Relaxed structures: I4/mmm TaNi2(112) on R32 Ni3S2(10-11)

4 cells of TaNi2(112) on 5 of Ni3S2(10-11), with [1-10] along [2-31-1]; the film is strained by +1.2% and +0.4% in the plane and −0.3% along its normal. The learned potential PET-MAD placed the film on the substrate, for up to three pairs of terminations. DFT then relaxed up to 6 Å on each side of the interface, with the rest of the substrate held and the rest of the film rigid, and the same atoms of each slab alone.

The interface (93 Ni, 30 S and 24 Ta atoms), relaxed in r2SCAN+rVV10:
147
Lattice="-8.0037 4.0212 0 -4.0993 -8.0423 0 0 0 35.84" pbc="T T F"
S -11.088 -2.97 6.923
S -7.066 -2.97 6.923
S -3.045 -2.97 6.923
S -7.028 1.051 6.923
S -3.006 1.051 6.923
Ni -9.087 -3.802 7.056
Ni -5.066 -3.802 7.056
Ni -9.048 0.219 7.056
Ni -5.027 0.219 7.056
Ni -1.005 0.219 7.056
Ni -7.023 -4.97 7.916
Ni -3.001 -4.97 7.916
Ni -6.984 -0.949 7.916
Ni -2.962 -0.949 7.916
Ni -6.945 3.072 7.916
S -9.02 -4.945 8.946
S -4.999 -4.945 8.946
S -8.981 -0.923 8.946
S -4.96 -0.923 8.946
S -0.939 -0.924 8.946
Ni -3.978 -6.933 9.013
Ni -7.96 -2.912 9.013
Ni -3.939 -2.912 9.013
Ni -7.921 1.109 9.013
Ni -3.9 1.109 9.013
Ni -9.048 -3.977 10.945
Ni -5.027 -3.977 10.945
Ni -9.009 0.044 10.945
Ni -4.988 0.044 10.945
Ni -0.967 0.044 10.945
S -11.036 -2.979 10.991
S -7.015 -2.98 10.991
S -2.994 -2.979 10.991
S -6.976 1.042 10.991
S -2.955 1.042 10.991
Ni -7.027 -5.009 11.97
Ni -3.005 -5.009 11.97
Ni -6.987 -0.988 11.97
Ni -2.966 -0.988 11.97
Ni -6.949 3.034 11.97
Ni -4.065 -6.999 12.937
S -0.979 -1.009 12.916
S -9.063 -4.951 12.993
S -5.005 -4.995 12.953
Ni -7.998 -2.967 12.972
Ni -4.002 -2.973 13.012
S -9.007 -0.978 12.97
S -4.987 -0.958 12.971
Ni -8.023 1.024 13.021
Ni -4.033 1.057 12.999
Ni -1.147 0.011 14.812
S -6.887 -3.096 14.863
Ni -9.076 -3.82 14.988
S -11.29 -3.145 14.988
S -3.022 -2.972 15.032
Ni -5.145 0.012 15.038
S -3.071 1.042 14.961
Ni -4.958 -4.01 15.055
Ni -9.063 -0.058 15.091
S -7.108 0.995 15.071
Ni -3.008 -0.847 16.045
Ni -6.929 2.953 15.969
Ni -3.095 -5.162 16.13
Ni -7.095 -4.989 16.071
S -9.063 -1.923 16.245
Ni -6.933 -1.398 16.36
Ni -4.424 -7.271 16.993
S -5.149 -5.197 17.004
S -9.034 -5.149 17.057
Ni -2.314 -2.971 17.078
S -4.894 -0.946 17.113
Ni -7.808 0.859 17.212
S -1.613 -0.926 17.765
Ni -7.921 -3.214 17.857
Ni -5.486 0.929 17.943
Ta -5.283 -3.087 18.211
Ta -2.91 1.196 18.155
Ta -9.342 -0.933 18.423
Ta -7.174 3.007 18.476
Ni -6.889 -0.981 18.957
Ni -8.728 -5.093 19.228
Ni -4.686 -7.031 19.34
Ni -2.955 -3.037 19.283
Ni -4.363 -0.876 19.606
Ni -6.234 -4.966 19.7
Ni -10.222 -3.005 19.71
Ni -8.268 0.982 19.747
Ta -7.747 -2.943 20.316
Ta -1.815 -0.961 20.295
Ta -3.767 -5.01 20.372
Ta -5.79 1.057 20.397
Ni -3.262 1.147 20.746
Ni -5.207 -2.902 20.774
Ni -9.276 -0.97 21.011
Ni -7.345 3.109 21.003
Ni -8.875 -4.936 21.627
Ni -6.742 -0.953 21.564
Ni -4.973 -6.965 21.692
Ni -2.749 -2.972 21.669
Ta -6.335 -4.91 22.238
Ta -4.238 -0.92 22.201
Ta -10.341 -2.954 22.269
Ta -8.281 1.068 22.288
Ni -3.826 -4.941 22.866
Ni -7.836 -2.903 22.858
Ni -1.738 -0.94 22.861
Ni -5.742 1.069 22.89
Ni -5.303 -2.895 23.47
Ni -3.221 1.11 23.451
Ni -9.328 -0.932 23.578
Ni -7.236 3.075 23.572
Ta -4.827 -6.934 24.139
Ta -8.829 -4.924 24.139
Ta -2.777 -2.913 24.139
Ta -6.779 -0.902 24.139
Ni -6.327 -4.942 24.888
Ni -10.329 -2.932 24.888
Ni -4.277 -0.921 24.888
Ni -8.279 1.089 24.888
Ni -3.779 -4.865 25.406
Ni -7.781 -2.855 25.406
Ni -1.729 -0.844 25.406
Ni -5.731 1.166 25.406
Ta -5.299 -2.905 26.129
Ta -9.301 -0.894 26.129
Ta -3.25 1.117 26.129
Ta -7.251 3.127 26.129
Ni -4.796 -6.84 26.575
Ni -8.798 -4.83 26.575
Ni -2.747 -2.819 26.575
Ni -6.748 -0.809 26.575
Ni -6.342 -4.942 27.549
Ni -10.344 -2.931 27.549
Ni -4.293 -0.921 27.549
Ni -8.295 1.09 27.549
Ta -3.802 -4.875 27.916
Ta -7.804 -2.865 27.916
Ta -1.752 -0.854 27.916
Ta -5.754 1.156 27.916
Ni -5.315 -2.851 28.557
Ni -9.317 -0.841 28.557
Ni -3.265 1.17 28.557
Ni -7.267 3.181 28.557
Ni -4.864 -6.843 28.96
Ni -8.866 -4.833 28.96
Ni -2.815 -2.822 28.96
Ni -6.817 -0.811 28.96

The strained slab of I4/mmm TaNi2(112) alone (48 Ni and 24 Ta atoms), relaxed in r2SCAN+rVV10:
72
Lattice="-8.0037 4.0212 0 -4.0993 -8.0423 0 0 0 24" pbc="T T F"
Ta -5.279 -2.951 6.821
Ta -9.28 -0.94 6.82
Ta -3.24 1.075 6.821
Ta -7.242 3.086 6.82
Ni -4.871 -7.059 7.29
Ni -8.874 -5.048 7.29
Ni -2.812 -3.042 7.291
Ni -6.814 -1.031 7.291
Ni -6.326 -4.965 7.893
Ni -10.327 -2.954 7.892
Ni -4.253 -0.955 7.893
Ni -8.255 1.056 7.893
Ta -3.812 -4.954 8.496
Ta -7.814 -2.943 8.496
Ta -1.741 -0.942 8.496
Ta -5.743 1.068 8.497
Ni -5.322 -2.923 9.214
Ni -9.325 -0.912 9.213
Ni -3.206 1.065 9.214
Ni -7.208 3.076 9.213
Ni -4.788 -6.952 9.798
Ni -8.79 -4.941 9.798
Ni -2.8 -2.898 9.796
Ni -6.803 -0.888 9.797
Ta -6.305 -4.942 10.502
Ta -10.306 -2.93 10.502
Ta -4.277 -0.91 10.504
Ta -8.279 1.101 10.503
Ni -3.768 -4.914 11.028
Ni -7.77 -2.904 11.029
Ni -1.761 -0.872 11.029
Ni -5.763 1.138 11.029
Ni -5.283 -2.935 11.777
Ni -9.284 -0.925 11.776
Ni -3.261 1.101 11.776
Ni -7.263 3.112 11.775
Ta -4.817 -6.915 12.345
Ta -8.819 -4.905 12.345
Ta -2.767 -2.894 12.345
Ta -6.769 -0.883 12.345
Ni -6.317 -4.923 13.093
Ni -10.319 -2.913 13.093
Ni -4.267 -0.902 13.093
Ni -8.269 1.109 13.093
Ni -3.769 -4.846 13.612
Ni -7.771 -2.836 13.612
Ni -1.719 -0.825 13.612
Ni -5.721 1.185 13.612
Ta -5.289 -2.885 14.335
Ta -9.291 -0.875 14.335
Ta -3.24 1.136 14.335
Ta -7.242 3.146 14.335
Ni -4.786 -6.821 14.781
Ni -8.788 -4.811 14.781
Ni -2.737 -2.8 14.781
Ni -6.739 -0.79 14.781
Ni -6.333 -4.923 15.754
Ni -10.335 -2.912 15.754
Ni -4.283 -0.902 15.754
Ni -8.285 1.109 15.754
Ta -3.792 -4.856 16.122
Ta -7.794 -2.846 16.122
Ta -1.743 -0.835 16.122
Ta -5.745 1.175 16.122
Ni -5.305 -2.832 16.763
Ni -9.307 -0.822 16.763
Ni -3.256 1.189 16.763
Ni -7.257 3.2 16.763
Ni -4.855 -6.824 17.166
Ni -8.857 -4.814 17.166
Ni -2.805 -2.803 17.166
Ni -6.807 -0.792 17.166

The interface (93 Ni, 30 S and 24 Ta atoms), relaxed in r2SCAN+rVV10:
147
Lattice="-8.0037 4.0212 0 -4.0993 -8.0423 0 0 0 35.84" pbc="T T F"
S -11.088 -2.97 6.899
S -7.066 -2.97 6.899
S -3.045 -2.97 6.899
S -7.028 1.051 6.899
S -3.006 1.051 6.899
Ni -9.087 -3.802 7.032
Ni -5.066 -3.802 7.032
Ni -9.048 0.219 7.032
Ni -5.027 0.219 7.032
Ni -1.005 0.219 7.032
Ni -7.023 -4.97 7.891
Ni -3.001 -4.97 7.891
Ni -6.984 -0.949 7.891
Ni -2.962 -0.949 7.891
Ni -6.945 3.072 7.891
S -9.02 -4.945 8.922
S -4.999 -4.945 8.922
S -8.981 -0.923 8.922
S -4.96 -0.923 8.922
S -0.939 -0.924 8.922
Ni -3.978 -6.933 8.989
Ni -7.96 -2.912 8.989
Ni -3.939 -2.912 8.989
Ni -7.921 1.109 8.989
Ni -3.9 1.109 8.989
Ni -9.048 -3.977 10.921
Ni -5.027 -3.977 10.921
Ni -9.009 0.044 10.921
Ni -4.988 0.044 10.921
Ni -0.967 0.044 10.921
S -11.036 -2.979 10.966
S -7.015 -2.98 10.966
S -2.994 -2.979 10.966
S -6.976 1.042 10.966
S -2.955 1.042 10.966
Ni -7.027 -5.009 11.945
Ni -3.005 -5.009 11.945
Ni -6.987 -0.988 11.945
Ni -2.966 -0.988 11.945
Ni -6.949 3.034 11.945
Ni -4.066 -6.973 12.939
S -9.046 -4.976 12.945
S -5.055 -4.992 12.93
Ni -4.06 -2.989 12.931
S -8.991 -0.986 12.913
S -5.001 -0.962 12.945
S -0.965 -0.979 12.903
Ni -8.025 -2.98 13.001
Ni -7.979 1.045 12.984
Ni -4.011 1.05 12.998
S -3.059 -3.119 14.834
Ni -1.084 0.068 14.836
S -11.107 -2.984 14.927
Ni -9.054 -0.015 14.906
Ni -9.105 -3.978 14.972
Ni -5.138 -4.002 14.956
Ni -5.061 0.004 15.019
S -7.061 1.006 15.043
S -3.093 1.021 15.036
S -7.111 -3.02 15.098
Ni -3.04 -1.229 15.84
Ni -3.079 -4.998 15.971
Ni -7.053 3.027 15.996
Ni -7.142 -5.091 16.223
Ni -7.035 -0.994 16.182
S -1.109 -0.882 16.759
Ni -4.141 -6.938 16.946
S -5.074 -4.968 16.919
S -9.107 -0.993 16.921
S -9.22 -4.919 16.952
S -4.961 -1.07 16.983
Ni -8.406 1.164 16.998
Ni -8.129 -2.946 17.266
Ni -4.174 -3.148 17.412
Ni -3.514 0.514 17.365
Ni -2.457 -1.746 18.309
Ni -5.934 -6.075 18.516
Ni -10.191 -3.753 18.484
Ni -7.413 -0.14 18.625
Ta -2.233 -4.206 18.901
Ta -6.168 -2.24 18.88
Ta -4.406 2.063 18.996
Ta -0.442 -0.227 19.06
Ni -4.673 -4.143 19.703
Ni -8.638 -2.219 19.708
Ni -2.987 0.084 19.763
Ni -6.84 1.976 19.784
Ni -3.31 -6.24 20.156
Ni -7.21 -4.232 20.19
Ni -5.399 -0.118 20.207
Ni -1.282 -2.225 20.327
Ta -3.782 -2.134 20.823
Ta -9.82 -4.149 20.936
Ta -5.803 -6.197 20.972
Ta -7.833 -0.172 20.975
Ni -6.362 -2.191 21.442
Ni -2.421 -4.203 21.466
Ni -0.199 -0.221 21.55
Ni -4.199 1.786 21.513
Ni -4.856 -4.152 22.209
Ni -8.855 -2.147 22.246
Ni -2.706 -0.195 22.236
Ni -6.718 1.831 22.259
Ta -3.348 -6.211 22.798
Ta -7.351 -4.202 22.791
Ta -1.29 -2.232 22.823
Ta -5.265 -0.218 22.774
Ni -5.858 -6.197 23.527
Ni -9.866 -4.182 23.52
Ni -3.776 -2.209 23.465
Ni -7.757 -0.192 23.538
Ni -2.321 -4.243 24.073
Ni -6.323 -2.232 24.073
Ni -0.271 -0.222 24.073
Ni -4.273 1.789 24.073
Ta -4.823 -4.228 24.745
Ta -8.825 -2.217 24.745
Ta -2.774 -0.206 24.745
Ta -6.776 1.804 24.745
Ni -3.352 -6.275 25.319
Ni -7.354 -4.264 25.319
Ni -1.303 -2.254 25.319
Ni -5.304 -0.243 25.319
Ni -5.838 -6.222 26.094
Ni -9.84 -4.211 26.094
Ni -3.789 -2.201 26.094
Ni -7.791 -0.19 26.094
Ta -2.335 -4.285 26.626
Ta -6.337 -2.275 26.626
Ta -0.286 -0.264 26.626
Ta -4.287 1.746 26.626
Ni -4.81 -4.217 27.434
Ni -8.812 -2.207 27.434
Ni -2.76 -0.196 27.434
Ni -6.762 1.815 27.434
Ni -3.379 -6.343 27.857
Ni -7.381 -4.332 27.857
Ni -1.329 -2.322 27.857
Ni -5.331 -0.311 27.857
Ta -5.85 -6.261 28.518
Ta -9.852 -4.251 28.518
Ta -3.8 -2.24 28.518
Ta -7.802 -0.23 28.518
Ni -2.378 -4.392 28.964
Ni -6.38 -2.381 28.964
Ni -0.328 -0.371 28.964
Ni -4.33 1.64 28.964

The strained slab of I4/mmm TaNi2(112) alone (48 Ni and 24 Ta atoms), relaxed in r2SCAN+rVV10:
72
Lattice="-8.0037 4.0212 0 -4.0993 -8.0423 0 0 0 24" pbc="T T F"
Ni -5.833 -6.094 6.822
Ni -9.835 -4.083 6.822
Ni -3.783 -2.072 6.822
Ni -7.785 -0.062 6.822
Ta -2.363 -4.236 7.235
Ta -6.365 -2.225 7.235
Ta -0.313 -0.215 7.235
Ta -4.315 1.796 7.235
Ni -4.819 -4.123 7.927
Ni -8.821 -2.113 7.927
Ni -2.77 -0.102 7.927
Ni -6.772 1.908 7.927
Ni -3.397 -6.265 8.338
Ni -7.399 -4.255 8.338
Ni -1.347 -2.244 8.338
Ni -5.349 -0.233 8.338
Ta -5.873 -6.202 9.151
Ta -9.875 -4.192 9.151
Ta -3.824 -2.181 9.151
Ta -7.826 -0.171 9.151
Ni -2.375 -4.272 9.65
Ni -6.376 -2.261 9.65
Ni -0.325 -0.251 9.65
Ni -4.327 1.76 9.65
Ni -4.849 -4.198 10.47
Ni -8.851 -2.187 10.47
Ni -2.799 -0.177 10.47
Ni -6.801 1.834 10.47
Ta -3.379 -6.252 11.017
Ta -7.38 -4.242 11.017
Ta -1.329 -2.231 11.017
Ta -5.331 -0.221 11.017
Ni -5.873 -6.221 11.736
Ni -9.875 -4.21 11.736
Ni -3.823 -2.199 11.736
Ni -7.825 -0.189 11.736
Ni -2.356 -4.259 12.286
Ni -6.358 -2.249 12.286
Ni -0.306 -0.238 12.286
Ni -4.308 1.772 12.286
Ta -4.859 -4.244 12.959
Ta -8.861 -2.233 12.959
Ta -2.809 -0.223 12.959
Ta -6.811 1.788 12.959
Ni -3.388 -6.292 13.532
Ni -7.389 -4.281 13.532
Ni -1.338 -2.27 13.532
Ni -5.34 -0.26 13.532
Ni -5.874 -6.238 14.307
Ni -9.876 -4.228 14.307
Ni -3.824 -2.217 14.307
Ni -7.826 -0.207 14.307
Ta -2.37 -4.302 14.839
Ta -6.372 -2.291 14.839
Ta -0.321 -0.281 14.839
Ta -4.323 1.73 14.839
Ni -4.845 -4.234 15.647
Ni -8.847 -2.223 15.647
Ni -2.795 -0.213 15.647
Ni -6.797 1.798 15.647
Ni -3.414 -6.36 16.07
Ni -7.416 -4.349 16.07
Ni -1.364 -2.338 16.07
Ni -5.366 -0.328 16.07
Ta -5.885 -6.278 16.731
Ta -9.887 -4.267 16.731
Ta -3.835 -2.257 16.731
Ta -7.837 -0.246 16.731
Ni -2.413 -4.409 17.177
Ni -6.415 -2.398 17.177
Ni -0.363 -0.388 17.177
Ni -4.365 1.623 17.177

The interface (93 Ni, 30 S and 24 Ta atoms), relaxed in r2SCAN+rVV10:
147
Lattice="-8.0037 4.0212 0 -4.0993 -8.0423 0 0 0 35.84" pbc="T T F"
S -11.088 -2.97 6.97
S -7.066 -2.97 6.97
S -3.045 -2.97 6.97
S -7.028 1.051 6.97
S -3.006 1.051 6.97
Ni -9.087 -3.802 7.103
Ni -5.066 -3.802 7.103
Ni -9.048 0.219 7.103
Ni -5.027 0.219 7.103
Ni -1.005 0.219 7.103
Ni -7.023 -4.97 7.963
Ni -3.001 -4.97 7.963
Ni -6.984 -0.949 7.963
Ni -2.962 -0.949 7.963
Ni -6.945 3.072 7.963
S -9.02 -4.945 8.993
S -4.999 -4.945 8.993
S -8.981 -0.923 8.993
S -4.96 -0.923 8.993
S -0.939 -0.924 8.993
Ni -3.978 -6.933 9.06
Ni -7.96 -2.912 9.06
Ni -3.939 -2.912 9.06
Ni -7.921 1.109 9.06
Ni -3.9 1.109 9.06
Ni -9.048 -3.977 10.992
Ni -5.027 -3.977 10.992
S -11.036 -2.979 11.038
S -7.015 -2.98 11.038
S -2.994 -2.979 11.038
Ni -9.009 0.044 10.992
Ni -4.988 0.044 10.992
Ni -0.967 0.044 10.992
S -6.976 1.042 11.038
S -2.955 1.042 11.038
Ni -7.027 -5.009 12.017
Ni -3.005 -5.009 12.017
Ni -6.987 -0.988 12.017
Ni -2.966 -0.988 12.017
Ni -6.949 3.034 12.017
Ni -4.061 -7.007 13.046
S -9.055 -5.012 12.993
S -5.028 -5.004 12.988
Ni -8.059 -2.991 13.046
Ni -4.024 -2.964 13.025
S -9.003 -0.966 13.004
S -4.992 -0.958 13.015
S -0.967 -0.977 13.01
Ni -3.974 1.037 13.047
Ni -7.984 1.055 13.039
Ni -5.114 -4.021 14.947
Ni -9.123 -4.096 15.019
S -11.086 -3.061 15.039
S -7.103 -3.062 15.036
S -3.032 -2.973 14.99
Ni -1.033 -0.006 15.033
Ni -9.063 0.05 14.998
S -3.009 0.991 15.036
Ni -5.045 0.045 15.061
S -7.071 1.019 15.09
Ni -3.016 -5.024 15.953
Ni -7.095 -1.046 16.054
Ni -7.083 -5.131 16.199
Ni -7.031 2.986 16.223
Ni -3.047 -0.865 16.289
Ni -4.083 -3.007 16.932
Ni -4.061 -6.896 17.023
S -9.113 -5.243 17.005
S -5.02 -4.968 16.954
S -9.088 -1.081 16.985
S -5.133 -1.064 16.958
Ni -8.118 -3.042 17.055
S -1.022 -0.934 17.132
Ni -8.138 0.991 17.193
Ni -4.406 0.748 17.965
Ni -10.069 -3.728 18.333
Ni -2.308 -2.303 18.343
Ni -6.064 -6.052 18.506
Ni -6.639 -0.532 18.496
Ni -8.078 -4.954 18.847
Ni -4.66 -1.855 18.943
Ni -9.277 -0.281 18.988
Ni -0.179 -0.008 19.012
Ta -4.106 -4.353 19.297
Ta -6.43 1.905 19.301
Ta -8.135 -2.406 19.509
Ta -2.55 -0.207 19.542
Ni -10.723 -2.208 20.133
Ni -8.774 1.864 20.232
Ni -6.402 -4.192 20.264
Ni -4.966 0.104 20.28
Ni -5.216 -6.326 20.754
Ni -9.363 -4.206 20.797
Ni -3.197 -2.316 20.792
Ni -7.381 -0.184 20.766
Ta -7.772 -6.121 21.296
Ta -5.694 -2.137 21.34
Ta -9.776 -0.265 21.42
Ta -7.729 3.785 21.412
Ni -4.337 -4.272 21.931
Ni -6.205 1.745 21.921
Ni -8.251 -2.252 22.044
Ni -2.251 -0.227 22.039
Ni -6.777 -4.208 22.717
Ni -10.791 -2.258 22.681
Ni -4.708 -0.193 22.716
Ni -8.737 1.766 22.699
Ta -5.307 -6.267 23.289
Ta -9.297 -4.281 23.305
Ta -3.256 -2.263 23.306
Ta -7.238 -0.236 23.294
Ni -5.756 -2.258 23.934
Ni -9.758 -0.248 23.934
Ni -3.706 1.763 23.934
Ni -7.708 3.774 23.934
Ni -4.27 -4.277 24.615
Ni -8.271 -2.267 24.615
Ni -2.22 -0.256 24.615
Ni -6.222 1.755 24.615
Ta -6.79 -4.285 25.206
Ta -10.792 -2.274 25.206
Ta -4.741 -0.264 25.206
Ta -8.743 1.747 25.206
Ni -5.308 -6.297 25.85
Ni -9.31 -4.287 25.85
Ni -3.259 -2.276 25.85
Ni -7.261 -0.266 25.85
Ni -5.775 -2.289 26.495
Ni -9.777 -0.278 26.495
Ni -3.726 1.733 26.495
Ni -7.728 3.743 26.495
Ta -4.287 -4.322 27.177
Ta -8.289 -2.312 27.177
Ta -2.238 -0.301 27.177
Ta -6.239 1.709 27.177
Ni -6.791 -4.318 27.831
Ni -10.793 -2.307 27.831
Ni -4.741 -0.297 27.831
Ni -8.743 1.714 27.831
Ni -5.344 -6.417 28.376
Ni -9.346 -4.406 28.376
Ni -3.295 -2.396 28.376
Ni -7.296 -0.385 28.376
Ta -5.76 -2.302 28.89
Ta -9.761 -0.291 28.89
Ta -3.71 1.719 28.89
Ta -7.712 3.73 28.89

The strained slab of I4/mmm TaNi2(112) alone (48 Ni and 24 Ta atoms), relaxed in r2SCAN+rVV10:
72
Lattice="-8.0037 4.0212 0 -4.0993 -8.0423 0 0 0 24" pbc="T T F"
Ni -4.821 -6.476 6.811
Ni -8.823 -4.465 6.811
Ni -3.692 -1.985 6.812
Ni -7.694 0.026 6.812
Ni -7.366 -6.299 7.294
Ni -11.368 -4.288 7.294
Ni -2.03 -3.914 7.299
Ni -6.032 -1.903 7.299
Ta -4.446 -4.174 7.794
Ta -8.448 -2.163 7.794
Ta -2.029 -0.344 7.795
Ta -6.031 1.667 7.795
Ni -6.915 -4.127 8.382
Ni -10.917 -2.116 8.382
Ni -4.531 -0.272 8.394
Ni -8.533 1.738 8.394
Ni -5.389 -6.216 9.099
Ni -9.391 -4.205 9.1
Ni -3.129 -2.302 9.099
Ni -7.131 -0.291 9.099
Ta -5.73 -2.275 9.674
Ta -9.732 -0.265 9.674
Ta -3.721 1.77 9.672
Ta -7.723 3.78 9.672
Ni -4.21 -4.317 10.316
Ni -8.211 -2.307 10.316
Ni -2.275 -0.237 10.316
Ni -6.276 1.773 10.316
Ni -6.743 -4.322 10.946
Ni -10.745 -2.312 10.946
Ni -4.774 -0.261 10.948
Ni -8.776 1.75 10.948
Ta -5.285 -6.321 11.617
Ta -9.287 -4.31 11.617
Ta -3.252 -2.292 11.617
Ta -7.253 -0.281 11.617
Ni -5.756 -2.306 12.231
Ni -9.758 -0.295 12.231
Ni -3.706 1.716 12.231
Ni -7.708 3.726 12.231
Ni -4.27 -4.325 12.912
Ni -8.272 -2.314 12.912
Ni -2.22 -0.304 12.912
Ni -6.222 1.707 12.912
Ta -6.791 -4.333 13.504
Ta -10.793 -2.322 13.504
Ta -4.741 -0.311 13.504
Ta -8.743 1.699 13.504
Ni -5.309 -6.345 14.147
Ni -9.311 -4.334 14.147
Ni -3.259 -2.324 14.147
Ni -7.261 -0.313 14.147
Ni -5.776 -2.336 14.792
Ni -9.778 -0.326 14.792
Ni -3.726 1.685 14.792
Ni -7.728 3.696 14.792
Ta -4.288 -4.37 15.474
Ta -8.29 -2.359 15.474
Ta -2.238 -0.349 15.474
Ta -6.24 1.662 15.474
Ni -6.792 -4.365 16.128
Ni -10.793 -2.355 16.128
Ni -4.742 -0.344 16.128
Ni -8.744 1.667 16.128
Ni -5.345 -6.464 16.673
Ni -9.347 -4.454 16.673
Ni -3.295 -2.443 16.673
Ni -7.297 -0.433 16.673
Ta -5.76 -2.349 17.187
Ta -9.762 -0.339 17.187
Ta -3.711 1.672 17.187
Ta -7.712 3.683 17.187
